Relaxed surfaces of NiTe2 (P63/mmc)

Miller indices refer to the conventional cell with roughly a = 3.7 Å, c = 22.6 Å. A slab's termination, or an adsorbate's site, needn't be the most stable one. Unless it was free, the lattice is the bulk crystal's, which may come from another functional.

A (0001) slab (4 Ni and 8 Te atoms), relaxed in r2SCAN with the first 6 atoms held:
12
Lattice="3.8043 0 0 -1.9022 3.2947 0 0 0 34.4656" pbc="T T F"
Te 1.902 1.098 5.958
Ni 0 0 7.385
Te 1.902 1.098 8.777
Te 0 2.196 11.79
Ni 0 0 13.119
Te 1.902 1.098 14.448
Te 0 2.196 17.47
Ni 0 0 18.891
Te 0 2.196 20.311
Te 1.902 1.098 23.329
Ni 0 0 24.643
Te 0 2.196 25.987

A (0001) slab with H added as an adsorbate (1 H, 12 Ni and 24 Te atoms), relaxed in r2SCAN with the first 18 atoms held:
37
Lattice="0 6.5893 0 -5.7065 3.2947 0 0 0 34.4656" pbc="T T F"
Te -1.902 1.098 5.958
Te -3.804 4.393 5.958
Te 0 4.393 5.958
Ni 0 0 7.385
Ni -1.902 3.295 7.385
Ni -3.804 6.589 7.385
Te -1.902 1.098 8.777
Te -3.804 4.393 8.777
Te 0 4.393 8.777
Te -3.804 2.196 11.79
Te 0 2.196 11.79
Te -1.902 5.491 11.79
Ni 0 0 13.119
Ni -1.902 3.295 13.119
Ni -3.804 6.589 13.119
Te -1.902 1.098 14.448
Te -3.804 4.393 14.448
Te 0 4.393 14.448
Te -3.8 2.194 17.601
Te -0.011 2.203 17.591
Te -1.898 5.489 17.601
Ni -5.696 3.303 19.009
Ni -1.914 3.301 19.018
Ni -3.806 6.576 19.009
Te -5.689 5.481 20.436
Te -1.902 5.497 20.421
Te -3.809 8.783 20.421
Te -3.865 4.428 23.34
Te -1.807 1.071 23.628
Te -5.635 7.619 23.628
Ni -1.97 3.334 24.659
Ni -5.563 3.254 24.902
Ni -3.697 6.485 24.902
Te -3.622 2.139 26.128
Te -1.761 5.362 26.128
Te -5.373 5.298 26.489
H -4.291 4.674 27.641

A (0001) slab with H added as an adsorbate (1 H, 12 Ni and 24 Te atoms), relaxed in r2SCAN with the first 18 atoms held:
37
Lattice="0 6.5893 0 -5.7065 3.2947 0 0 0 34.4656" pbc="T T F"
Te -1.902 1.098 5.958
Te -3.804 4.393 5.958
Te 0 4.393 5.958
Ni 0 0 7.385
Ni -1.902 3.295 7.385
Ni -3.804 6.589 7.385
Te -1.902 1.098 8.777
Te -3.804 4.393 8.777
Te 0 4.393 8.777
Te -3.804 2.196 11.79
Te 0 2.196 11.79
Te -1.902 5.491 11.79
Ni 0 0 13.119
Ni -1.902 3.295 13.119
Ni -3.804 6.589 13.119
Te -1.902 1.098 14.448
Te -3.804 4.393 14.448
Te 0 4.393 14.448
Te -3.803 2.22 17.617
Te -0.004 2.207 17.613
Te -1.905 5.513 17.618
Ni -0.002 0.01 19.032
Ni -1.892 3.323 19.034
Ni -3.817 6.618 19.032
Te -3.814 2.216 20.441
Te 0 2.225 20.443
Te -1.902 5.513 20.442
Te -0.011 4.458 23.345
Te -1.879 1.275 23.639
Te -3.849 4.569 23.639
Ni -0.011 0.026 24.805
Ni -1.887 3.527 24.884
Ni -3.841 6.822 24.884
H -0.01 1.174 25.914
Te -3.808 2.4 26.189
Te -1.921 5.695 26.189
Te -0.011 2.959 26.548

A (0001) slab (12 Ni and 24 Te atoms), relaxed in r2SCAN with the first 18 atoms held:
36
Lattice="0 6.5893 0 -5.7065 3.2947 0 0 0 34.4656" pbc="T T F"
Te -1.902 1.098 5.958
Te -3.804 4.393 5.958
Te 0 4.393 5.958
Ni 0 0 7.385
Ni -1.902 3.295 7.385
Ni -3.804 6.589 7.385
Te -1.902 1.098 8.777
Te -3.804 4.393 8.777
Te 0 4.393 8.777
Te -3.804 2.196 11.79
Te 0 2.196 11.79
Te -1.902 5.491 11.79
Ni 0 0 13.119
Ni -1.902 3.295 13.119
Ni -3.804 6.589 13.119
Te -1.902 1.098 14.448
Te -3.804 4.393 14.448
Te 0 4.393 14.448
Te -5.705 5.469 17.559
Te -1.9 5.469 17.561
Te -3.803 8.764 17.561
Ni -1.901 3.273 18.979
Ni -3.803 6.568 18.979
Ni -5.705 9.863 18.979
Te -5.705 5.469 20.393
Te -1.901 5.469 20.395
Te -3.803 8.764 20.395
Te -3.801 4.355 23.473
Te -5.704 7.65 23.472
Te -1.899 7.65 23.473
Ni -1.899 3.257 24.791
Ni -3.801 6.552 24.791
Ni -5.704 9.846 24.79
Te -5.704 5.452 26.14
Te -1.899 5.453 26.141
Te -3.802 8.747 26.141
